Relaxed structures: P63mc CdS(11-20) on C2/c Nb2O5(111)

1 cell of CdS(11-20) on 1 of Nb2O5(111), with [0001] along [1-10]; the film is strained by +4.6% and −1.0% in the plane and −2.1% along its normal. The learned potential PET-MAD placed the film on the substrate, for up to three pairs of terminations. DFT then relaxed up to 6 Å on each side of the interface, with the rest of the substrate held and the rest of the film rigid, and the same atoms of each slab alone.

The strained slab of P63mc CdS(11-20) alone (18 Cd and 18 S atoms), relaxed in r2SCAN+rVV10:
36
Lattice="6.8332 0 0 -0.3883 7.3682 0 0 0 30.24" pbc="T T F"
S 0.478 0.663 6.915
S 3.835 3.257 6.894
Cd 4.985 1.178 7.509
Cd 1.509 2.807 7.527
Cd 4.544 4.486 8.962
S 3.548 6.848 9.048
Cd 0.971 6.864 8.955
S 0.291 4.405 9.054
S 0.455 0.741 11.045
S 3.756 3.151 11.035
Cd 4.722 0.78 11.103
Cd 1.194 3.182 11.114
S 0.237 4.437 13.088
Cd 4.511 4.447 13.089
S 3.521 6.816 13.088
Cd 0.964 6.883 13.088
S 0.431 0.753 15.119
Cd 4.705 0.763 15.119
S 3.715 3.132 15.119
Cd 1.158 3.199 15.118
S 0.237 4.437 17.15
Cd 0.964 6.883 17.149
Cd 4.511 4.447 17.15
S 3.521 6.816 17.15
Cd 4.725 0.782 19.135
Cd 1.193 3.186 19.126
S 0.458 0.742 19.193
S 3.757 3.151 19.204
S 0.295 4.404 21.189
S 3.552 6.847 21.189
Cd 4.547 4.485 21.276
Cd 0.973 6.866 21.279
Cd 4.99 1.179 22.728
Cd 1.516 2.809 22.716
S 0.483 0.666 23.321
S 3.841 3.258 23.346
